Relaxed point defects in Ta2V3C4 (C2/m)

Each is one defect in a periodic cell, named by the atoms that it adds and removes. Nearby atoms may have rearranged, and its site needn't be the most stable one. Unless it was free, the lattice is the bulk crystal's, which may come from another functional.

O in place of one C atom (C31OTa16V24, net moment 1 μB), relaxed in r2SCAN:
72
Lattice="3.4623 -6.0256 -6.4428 -6.9247 0 12.8856 -9.8662 0 -0.0033" pbc="T T T"
V -6.372 -6.024 -6.44
O -2.831 -6.024 -5.794
V 0.706 -6.024 -5.263
C -5.423 -6.024 -4.556
C -0.528 -4.519 -4.558
Ta -1.88 -6.023 -3.917
Ta -6.808 -4.537 -3.916
Ta -4.537 -6.024 -2.533
Ta 0.382 -4.518 -2.527
Ta -4.547 -3.031 -2.543
C -0.955 -6.023 -1.906
C -5.878 -4.52 -1.893
C -0.94 -3.011 -1.891
V -7.124 -6.024 -1.18
V -2.209 -4.501 -1.164
V -7.121 -2.994 -1.162
V -2.18 -1.502 -1.166
C -3.571 -6.024 -0.614
C -8.503 -4.518 -0.618
C -3.553 -3.029 -0.626
C -8.512 -1.524 -0.605
V -4.796 -1.619 -0.058
V -0.011 -6.023 -0.004
V -4.938 -4.533 0
V -0.005 -3.021 0.004
C -6.291 -6.024 0.616
C -1.362 -4.523 0.621
C -6.284 -2.977 0.618
C -1.358 -1.504 0.616
V -2.733 -6.023 1.169
V -7.664 -4.524 1.163
V -2.726 -3.026 1.182
V -7.733 -1.582 1.21
C -8.917 -6.024 1.89
C -3.988 -4.523 1.895
C -8.928 -3.016 1.888
C -3.991 -1.502 1.885
Ta -5.314 -6.024 2.527
Ta -10.245 -4.514 2.53
Ta -5.315 -3.003 2.519
Ta -10.27 -1.485 2.527
Ta -8.01 -6.024 3.929
Ta -3.071 -4.518 3.923
Ta -8.009 -2.99 3.9
Ta -3.081 -1.503 3.916
C -9.341 -1.502 4.549
C -4.398 -6.024 4.562
C -9.315 -4.506 4.56
C -4.403 -3.01 4.552
V -10.641 -6.024 5.205
V -5.642 -4.519 5.276
V -10.584 -3.028 5.28
V -5.671 -1.52 5.279
C -7.049 -6.024 5.837
C -11.975 -4.498 5.838
C -7.016 -2.992 5.817
C -11.965 -1.503 5.825
V -8.258 -4.403 6.385
V -3.467 -3.001 6.446
V -8.401 -1.489 6.443
C -4.82 -4.518 7.059
C -9.746 -3.044 7.06
C -4.824 -1.498 7.064
V -6.189 -2.996 7.625
V -11.127 -1.497 7.606
V -11.195 -4.44 7.653
C -12.391 -3.006 8.33
C -7.451 -1.499 8.338
Ta -8.777 -3.018 8.962
Ta -13.707 -1.508 8.973
Ta -6.533 -1.503 10.366
C -12.777 -1.516 11.003

F in place of one C atom (C31FTa16V24), relaxed in r2SCAN:
72
Lattice="3.4623 -6.0256 -6.4428 -6.9247 0 12.8856 -9.8662 0 -0.0033" pbc="T T T"
C -0.541 -4.533 -4.556
Ta -6.82 -4.548 -3.912
Ta -4.56 -3.037 -2.551
Ta 0.4 -4.505 -2.522
C -5.882 -4.521 -1.891
C -0.949 -3.018 -1.881
V -2.212 -4.487 -1.155
V -7.126 -2.971 -1.153
V -2.18 -1.506 -1.161
C -8.502 -4.519 -0.617
C -3.549 -3.038 -0.627
C -8.491 -1.507 -0.591
V -4.759 -1.664 -0.066
V -4.951 -4.534 0.003
V -0.013 -3.021 -0.008
V -9.788 0 0
F -6.283 0 0.537
C -1.366 -4.529 0.625
C -6.286 -2.971 0.621
C -1.361 -1.504 0.619
V -7.66 -4.531 1.157
V -2.726 -3.034 1.197
V -2.778 0 1.181
V -7.748 -1.645 1.266
C -3.997 -4.525 1.898
C -8.936 -3.02 1.883
C -4.003 -1.493 1.887
C -8.866 0 1.88
Ta -10.244 -4.524 2.526
Ta -5.324 -2.987 2.524
Ta -10.282 -1.478 2.531
Ta -5.316 0 2.659
Ta -3.088 -4.52 3.917
Ta -8.022 -2.989 3.892
Ta -3.062 -1.521 3.921
Ta -7.987 0 3.899
C -9.327 -4.524 4.58
C -4.412 -3.007 4.561
C -9.344 -1.504 4.551
C -4.402 0 4.551
V -5.642 -4.52 5.282
V -10.589 -3.055 5.29
V -5.674 -1.538 5.287
V -10.584 0 5.255
C -7.011 -2.987 5.815
C -11.965 -1.507 5.825
C -7.034 0 5.829
C -11.953 -4.518 5.852
V -8.222 -4.362 6.377
V -3.475 -3.005 6.435
V -8.413 -1.491 6.446
V -3.477 0 6.435
C -4.823 -4.522 7.061
C -9.748 -3.055 7.064
C -4.828 -1.496 7.067
C -9.755 0 7.056
V -6.188 -2.991 7.64
V -11.122 -1.495 7.6
V -6.203 0 7.601
V -11.211 -4.381 7.708
C -12.399 -3.005 8.326
C -7.46 -1.501 8.341
C -12.375 0 8.321
Ta -8.787 -3.038 8.966
Ta -13.706 -1.502 8.969
Ta -8.784 0 8.969
Ta -6.55 -1.505 10.36
Ta -11.483 0 10.387
C -12.79 -1.501 11.023
C -7.874 0 11.005
V -14.266 0 11.315
C -10.526 0 12.287

N in place of one C atom (C31NTa16V24), relaxed in r2SCAN:
72
Lattice="3.4623 -6.0256 -6.4428 -6.9247 0 12.8856 -9.8662 0 -0.0033" pbc="T T T"
V -6.393 -6.024 -6.443
N -2.823 -6.024 -5.808
V 0.722 -6.024 -5.267
C -5.446 -6.024 -4.551
C -0.524 -4.516 -4.557
Ta -1.877 -6.024 -3.959
Ta -6.794 -4.524 -3.92
Ta -4.544 -6.024 -2.526
Ta 0.378 -4.523 -2.526
Ta -4.548 -3.018 -2.531
C -0.954 -6.024 -1.9
C -5.876 -4.519 -1.893
C -0.938 -3.011 -1.893
V -7.127 -6.024 -1.172
V -2.202 -4.513 -1.169
V -7.123 -3.006 -1.167
V -2.19 -1.503 -1.168
C -3.569 -6.024 -0.614
C -8.503 -4.517 -0.618
C -3.564 -3.016 -0.618
C -8.501 -1.506 -0.614
V -0.003 -6.024 0
V -4.934 -4.523 0
V -9.863 -3.015 -0.002
V -4.866 -1.551 -0.034
C -6.292 -6.024 0.615
C -1.36 -4.517 0.616
C -6.288 -2.998 0.615
C -1.357 -1.505 0.615
V -2.733 -6.024 1.173
V -7.669 -4.518 1.168
V -2.731 -3.016 1.175
V -7.698 -1.528 1.186
C -8.921 -6.024 1.89
C -3.987 -4.519 1.894
C -8.923 -3.012 1.89
C -3.986 -1.506 1.886
Ta -5.313 -6.024 2.525
Ta -10.248 -4.513 2.524
Ta -5.314 -3.009 2.519
Ta -10.257 -1.497 2.523
Ta -8.012 -6.024 3.918
Ta -3.072 -4.518 3.925
Ta -8.01 -3.004 3.912
Ta -3.084 -1.499 3.917
C -9.339 -1.503 4.55
C -4.398 -6.024 4.556
C -9.33 -4.514 4.552
C -4.401 -3.011 4.55
V -10.57 -6.024 5.315
V -5.653 -4.519 5.275
V -10.585 -3.016 5.276
V -5.664 -1.509 5.274
C -7.036 -6.024 5.828
C -11.964 -4.516 5.829
C -7.026 -3.006 5.825
C -11.966 -1.505 5.825
V -8.328 -4.47 6.409
V -13.326 -3.007 6.441
V -8.396 -1.498 6.443
C -4.82 -4.517 7.058
C -9.75 -3.024 7.058
C -4.822 -1.504 7.059
V -11.161 -4.493 7.629
V -6.193 -3.006 7.618
V -11.131 -1.504 7.611
C -12.385 -3.009 8.333
C -7.449 -1.502 8.337
Ta -8.777 -3.013 8.962
Ta -13.71 -1.508 8.967
Ta -6.534 -1.504 10.367
C -12.792 -1.507 10.995

Si in place of one C atom (C31SiTa16V24), relaxed in r2SCAN:
72
Lattice="3.4623 -6.0256 -6.4428 -6.9247 0 12.8856 -9.8662 0 -0.0033" pbc="T T T"
Si -2.914 -6.023 -5.766
V 0.753 -6.024 -5.275
C -5.448 -6.024 -4.578
C -0.481 -4.502 -4.539
Ta -6.806 -4.529 -3.916
Ta -1.709 -6.023 -3.755
Ta -4.511 -6.023 -2.574
Ta 0.437 -4.49 -2.507
Ta -4.553 -3.018 -2.538
C -5.859 -4.531 -1.904
C -0.939 -3.015 -1.89
C -0.873 -6.023 -1.835
V -7.096 -6.024 -1.187
V -2.191 -4.517 -1.165
V -7.126 -3.022 -1.187
V -2.197 -1.508 -1.171
C -3.558 -6.024 -0.626
C -8.494 -4.529 -0.604
C -3.543 -3.04 -0.631
C -8.527 -1.541 -0.619
V -9.86 -6.024 0.013
V -4.933 -4.521 -0.011
V -0.039 -3.021 -0.001
V -4.8 -1.601 -0.036
C -6.288 -6.024 0.607
C -1.365 -4.531 0.622
C -6.285 -3.033 0.605
C -1.36 -1.509 0.609
V -2.745 -6.024 1.165
V -7.667 -4.53 1.168
V -2.719 -3.036 1.182
V -7.772 -1.721 1.191
C -8.927 -6.024 1.9
C -4.001 -4.518 1.891
C -8.974 -3.058 1.91
C -3.944 -1.52 1.904
Ta -5.323 -6.024 2.519
Ta -10.268 -4.528 2.533
Ta -5.311 -2.997 2.525
Ta -10.268 -1.492 2.527
Ta -8.023 -6.024 3.929
Ta -3.094 -4.516 3.918
Ta -8.015 -3.004 3.905
Ta -3.026 -1.531 3.936
C -4.416 -6.024 4.546
C -9.322 -1.491 4.538
C -9.337 -4.511 4.554
C -4.401 -3.006 4.553
V -10.716 -6.024 5.087
V -5.659 -4.514 5.272
V -10.588 -3 5.256
V -5.654 -1.504 5.278
C -7.018 -6.024 5.829
C -11.989 -4.481 5.824
C -7.005 -2.981 5.812
C -11.957 -1.493 5.839
V -13.317 -6.024 6.439
V -8.261 -4.42 6.406
V -3.501 -3 6.441
V -8.395 -1.501 6.432
C -9.747 -2.989 7.048
C -4.822 -4.513 7.052
C -4.828 -1.49 7.064
V -11.234 -4.301 7.634
V -6.181 -2.986 7.625
V -11.129 -1.492 7.611
C -7.463 -1.504 8.334
C -12.436 -2.963 8.353
Ta -8.773 -3.025 8.968
Ta -13.731 -1.494 8.976
Ta -6.556 -1.505 10.361
C -12.799 -1.511 10.996

Cl in place of one C atom (C31ClTa16V24), relaxed in r2SCAN:
72
Lattice="3.4623 -6.0256 -6.4428 -6.9247 0 12.8856 -9.8662 0 -0.0033" pbc="T T T"
V -6.365 -6.023 -6.438
Cl -2.858 -6.023 -5.955
V 0.712 -6.024 -5.263
C -5.425 -6.024 -4.553
C -0.523 -4.522 -4.55
Ta -6.82 -4.537 -3.908
Ta -1.816 -6.024 -3.741
Ta -4.555 -3.031 -2.55
Ta -4.533 -6.024 -2.536
Ta 0.41 -4.497 -2.514
C -0.903 -6.024 -1.858
C -5.877 -4.519 -1.889
C -0.94 -3.02 -1.879
V -7.116 -6.024 -1.177
V -2.2 -4.496 -1.151
V -7.122 -2.986 -1.156
V -2.18 -1.518 -1.162
C -3.567 -6.024 -0.612
C -8.495 -4.518 -0.61
C -3.52 -3.073 -0.644
C -8.506 -1.516 -0.598
V -4.716 -1.686 -0.065
V -9.859 -6.024 -0.011
V -4.932 -4.533 -0.002
V -0.005 -3.017 -0.002
C -6.289 -6.024 0.615
C -1.361 -4.535 0.625
C -6.28 -2.983 0.623
C -1.358 -1.509 0.619
V -2.745 -6.024 1.165
V -7.661 -4.531 1.168
V -2.718 -3.039 1.193
V -7.777 -1.672 1.279
C -8.909 -6.024 1.884
C -3.993 -4.525 1.897
C -8.957 -3.045 1.899
C -3.986 -1.5 1.893
Ta -5.325 -6.024 2.526
Ta -10.251 -4.531 2.524
Ta -5.316 -2.997 2.529
Ta -10.283 -1.484 2.535
Ta -8.011 -6.024 3.939
Ta -3.092 -4.524 3.916
Ta -8.018 -2.991 3.893
Ta -3.053 -1.524 3.929
C -4.424 -6.024 4.563
C -9.325 -4.517 4.57
C -4.403 -3.001 4.564
C -9.339 -1.503 4.554
V -10.852 -6.024 4.815
V -5.642 -4.503 5.281
V -10.584 -3.036 5.287
V -5.662 -1.525 5.292
C -7.043 -6.024 5.841
C -11.968 -4.506 5.844
C -6.982 -2.948 5.799
C -11.958 -1.504 5.833
V -8.177 -4.336 6.377
V -3.468 -3.004 6.441
V -8.394 -1.488 6.441
C -4.82 -4.512 7.062
C -9.742 -3.039 7.066
C -4.824 -1.486 7.068
V -6.181 -2.982 7.636
V -11.123 -1.491 7.611
V -11.24 -4.35 7.721
C -12.42 -2.976 8.342
C -7.456 -1.497 8.34
Ta -8.778 -3.025 8.971
Ta -13.713 -1.491 8.967
Ta -6.554 -1.497 10.358
C -12.788 -1.505 11.013

P in place of one C atom (C31PTa16V24), relaxed in r2SCAN:
72
Lattice="3.4623 -6.0256 -6.4428 -6.9247 0 12.8856 -9.8662 0 -0.0033" pbc="T T T"
V 3.46 -6.024 -6.44
P -2.869 -6.023 -5.802
V 0.75 -6.024 -5.272
C -5.458 -6.024 -4.564
C -0.488 -4.502 -4.541
Ta -6.811 -4.525 -3.914
Ta -1.739 -6.023 -3.785
Ta -4.534 -6.023 -2.551
Ta 0.423 -4.496 -2.509
Ta -4.552 -3.022 -2.541
C -5.868 -4.527 -1.899
C -0.938 -3.015 -1.889
C -0.887 -6.023 -1.842
V -7.107 -6.024 -1.177
V -2.195 -4.515 -1.163
V -7.123 -3.019 -1.182
V -2.196 -1.511 -1.17
C -3.562 -6.024 -0.621
C -8.496 -4.523 -0.605
C -3.539 -3.048 -0.634
C -8.533 -1.537 -0.621
V -9.859 -6.023 0.009
V -4.93 -4.523 -0.008
V -0.027 -3.02 0.002
V -4.788 -1.611 -0.044
C -6.29 -6.024 0.612
C -1.363 -4.531 0.622
C -6.285 -3.019 0.61
C -1.361 -1.51 0.611
V -2.743 -6.024 1.169
V -7.668 -4.522 1.17
V -2.718 -3.035 1.181
V -7.772 -1.667 1.187
C -8.923 -6.024 1.898
C -3.997 -4.522 1.892
C -8.963 -3.047 1.906
C -3.951 -1.52 1.902
Ta -5.324 -6.024 2.522
Ta -10.262 -4.525 2.532
Ta -5.308 -3.005 2.525
Ta -10.273 -1.496 2.529
Ta -8.016 -6.024 3.925
Ta -3.091 -4.519 3.921
Ta -8.014 -3 3.902
Ta -3.039 -1.525 3.935
C -4.416 -6.024 4.55
C -9.33 -4.506 4.548
C -9.33 -1.495 4.544
C -4.4 -3.006 4.553
V -10.71 -6.023 5.104
V -5.658 -4.511 5.273
V -10.586 -3.003 5.261
V -5.657 -1.506 5.28
C -7.019 -6.024 5.828
C -11.995 -4.485 5.822
C -7.001 -2.974 5.808
C -11.959 -1.498 5.838
V -8.248 -4.411 6.398
V -3.489 -3.002 6.444
V -8.392 -1.499 6.435
C -4.823 -4.512 7.054
C -9.747 -3.003 7.052
C -4.825 -1.491 7.065
V -11.235 -4.355 7.63
V -6.18 -2.986 7.624
V -11.132 -1.5 7.613
C -12.425 -2.974 8.349
C -7.459 -1.5 8.334
Ta -8.771 -3.016 8.967
Ta -13.725 -1.497 8.976
Ta -6.554 -1.503 10.364
C -12.793 -1.516 10.99

As in place of one C atom (AsC31Ta16V24), relaxed in r2SCAN:
72
Lattice="3.4623 -6.0256 -6.4428 -6.9247 0 12.8856 -9.8662 0 -0.0033" pbc="T T T"
V -6.402 -6.024 -6.443
As -2.861 -6.024 -5.864
V 0.748 -6.024 -5.271
C -5.456 -6.024 -4.565
C -0.489 -4.501 -4.54
Ta -6.819 -4.527 -3.911
Ta -1.732 -6.023 -3.754
Ta -4.533 -6.024 -2.553
Ta 0.429 -4.492 -2.506
Ta -4.555 -3.025 -2.545
C -5.869 -4.527 -1.897
C -0.938 -3.02 -1.887
C -0.874 -6.023 -1.836
V -7.104 -6.023 -1.177
V -2.192 -4.514 -1.159
V -7.123 -3.014 -1.179
V -2.194 -1.517 -1.168
C -3.56 -6.024 -0.62
C -8.495 -4.524 -0.602
C -3.522 -3.069 -0.643
C -8.536 -1.541 -0.615
V -9.856 -6.023 0.009
V -4.927 -4.525 -0.008
V -0.029 -3.023 0.002
V -4.743 -1.655 -0.047
C -6.289 -6.024 0.613
C -1.363 -4.537 0.625
C -6.285 -3.017 0.612
C -1.361 -1.513 0.612
V -2.747 -6.024 1.165
V -7.67 -4.527 1.171
V -2.714 -3.044 1.187
V -7.793 -1.693 1.209
C -8.92 -6.024 1.899
C -3.998 -4.524 1.893
C -8.972 -3.055 1.91
C -3.952 -1.52 1.902
Ta -5.327 -6.024 2.523
Ta -10.264 -4.53 2.535
Ta -5.31 -3.005 2.528
Ta -10.282 -1.494 2.532
Ta -8.017 -6.024 3.935
Ta -3.097 -4.52 3.921
Ta -8.018 -2.996 3.898
Ta -3.034 -1.53 3.936
C -9.331 -1.494 4.545
C -4.424 -6.024 4.552
C -9.329 -4.506 4.557
C -4.401 -3.002 4.556
V -10.786 -6.024 4.979
V -5.656 -4.504 5.274
V -10.586 -3.008 5.264
V -5.654 -1.508 5.284
C -7.017 -6.024 5.833
C -11.998 -4.481 5.828
C -6.985 -2.952 5.8
C -11.957 -1.498 5.84
V -8.205 -4.367 6.396
V -3.491 -2.999 6.445
V -8.39 -1.496 6.435
C -4.823 -4.509 7.055
C -9.747 -3.005 7.055
C -4.825 -1.484 7.067
V -6.176 -2.977 7.629
V -11.133 -1.495 7.614
V -11.255 -4.329 7.652
C -7.46 -1.497 8.336
C -12.434 -2.967 8.352
Ta -8.772 -3.017 8.971
Ta -13.726 -1.492 8.978
Ta -6.559 -1.501 10.364
C -12.791 -1.516 10.999

Se in place of one C atom (C31SeTa16V24), relaxed in r2SCAN:
72
Lattice="3.4623 -6.0256 -6.4428 -6.9247 0 12.8856 -9.8662 0 -0.0033" pbc="T T T"
C -0.505 -4.51 -4.544
Ta -6.824 -4.532 -3.909
Ta 0.411 -4.497 -2.51
Ta -4.56 -3.029 -2.547
C -5.878 -4.524 -1.892
C -0.943 -3.025 -1.883
V -2.197 -4.511 -1.155
V -7.126 -3.004 -1.167
V -2.19 -1.526 -1.166
C -8.498 -4.522 -0.606
C -3.518 -3.083 -0.648
C -8.528 -1.534 -0.607
V -4.717 -1.675 -0.05
V -4.929 -4.527 -0.005
V -0.018 -3.023 0.001
V -9.856 0 0.003
Se -6.328 0 0.491
C -1.366 -4.542 0.623
C -6.285 -3.006 0.618
C -1.362 -1.516 0.615
V -7.672 -4.53 1.173
V -2.718 -3.046 1.188
V -2.727 0 1.176
V -7.795 -1.686 1.252
C -3.997 -4.528 1.895
C -8.972 -3.056 1.907
C -3.968 -1.515 1.899
C -8.908 0 1.889
Ta -10.263 -4.536 2.527
Ta -5.315 -3.008 2.529
Ta -10.287 -1.493 2.534
Ta -5.242 0 2.681
Ta -3.1 -4.525 3.918
Ta -8.022 -2.997 3.896
Ta -3.051 -1.528 3.932
Ta -8.006 0 3.905
C -9.33 -4.513 4.559
C -4.405 -3.001 4.559
C -9.34 -1.502 4.551
C -4.354 0 4.592
V -5.653 -4.5 5.277
V -10.589 -3.021 5.276
V -5.66 -1.515 5.288
V -10.576 0 5.27
C -11.991 -4.492 5.836
C -6.98 -2.943 5.794
C -11.961 -1.504 5.837
C -7.03 0 5.827
V -8.18 -4.35 6.393
V -3.481 -3.003 6.444
V -8.391 -1.498 6.438
V -13.318 0 6.439
C -4.825 -4.51 7.058
C -9.748 -3.02 7.061
C -4.828 -1.483 7.065
C -9.754 0 7.057
V -6.181 -2.979 7.631
V -11.134 -1.496 7.615
V -6.214 0 7.607
V -11.258 -4.34 7.694
C -12.435 -2.969 8.35
C -7.46 -1.498 8.338
C -12.379 0 8.332
Ta -8.778 -3.017 8.972
Ta -13.725 -1.49 8.97
Ta -8.793 0 8.966
Ta -6.562 -1.501 10.361
Ta -11.474 0 10.377
C -12.792 -1.513 11.002
C -7.892 0 11.001
V -14.31 0 11.287
C -10.484 0 12.276

S in place of one C atom (C31STa16V24, net moment 1.1 μB), relaxed in r2SCAN:
72
Lattice="3.4623 -6.0256 -6.4428 -6.9247 0 12.8856 -9.8662 0 -0.0033" pbc="T T T"
C -0.508 -4.512 -4.545
Ta -6.818 -4.533 -3.912
Ta 0.405 -4.503 -2.513
Ta -4.555 -3.03 -2.546
C -5.878 -4.524 -1.894
C -0.943 -3.02 -1.887
V -2.202 -4.508 -1.157
V -7.125 -3.005 -1.171
V -2.191 -1.518 -1.167
C -8.5 -4.522 -0.609
C -3.532 -3.064 -0.641
C -8.532 -1.538 -0.611
V -4.752 -1.646 -0.051
V -4.933 -4.529 -0.005
V -0.019 -3.023 0.004
V -9.857 0 0.001
C -1.367 -4.536 0.623
C -6.286 -3.002 0.615
C -1.363 -1.513 0.615
S -6.315 0 0.551
V -7.671 -4.526 1.169
V -2.724 -3.039 1.185
V -7.777 -1.652 1.223
V -2.73 0 1.177
C -3.997 -4.526 1.893
C -8.959 -3.044 1.901
C -3.971 -1.514 1.898
C -8.909 0 1.887
Ta -10.259 -4.527 2.527
Ta -5.316 -3.009 2.525
Ta -10.281 -1.493 2.53
Ta -5.256 0 2.651
Ta -3.095 -4.522 3.92
Ta -8.017 -2.995 3.897
Ta -3.057 -1.523 3.93
Ta -8.005 0 3.905
C -9.34 -1.502 4.549
C -9.324 -4.507 4.553
C -4.405 -3.005 4.556
C -4.369 0 4.585
V -5.654 -4.508 5.276
V -10.588 -3.02 5.272
V -5.665 -1.518 5.286
V -10.579 0 5.267
C -11.995 -4.488 5.832
C -6.994 -2.962 5.802
C -11.963 -1.504 5.834
C -7.031 0 5.827
V -8.215 -4.38 6.391
V -3.481 -3.003 6.447
V -8.396 -1.497 6.438
V -13.326 0 6.441
C -4.825 -4.513 7.058
C -9.749 -3.024 7.058
C -4.829 -1.49 7.066
C -9.755 0 7.057
V -6.186 -2.987 7.628
V -11.133 -1.499 7.612
V -6.21 0 7.608
V -11.239 -4.374 7.666
C -12.422 -2.982 8.344
C -7.459 -1.5 8.336
C -12.382 0 8.334
Ta -8.778 -3.017 8.968
Ta -13.721 -1.499 8.97
Ta -8.79 0 8.966
Ta -6.557 -1.504 10.362
Ta -11.474 0 10.371
C -12.787 -1.518 10.995
C -7.883 0 10.999
V -14.239 0 11.416
C -10.489 0 12.275
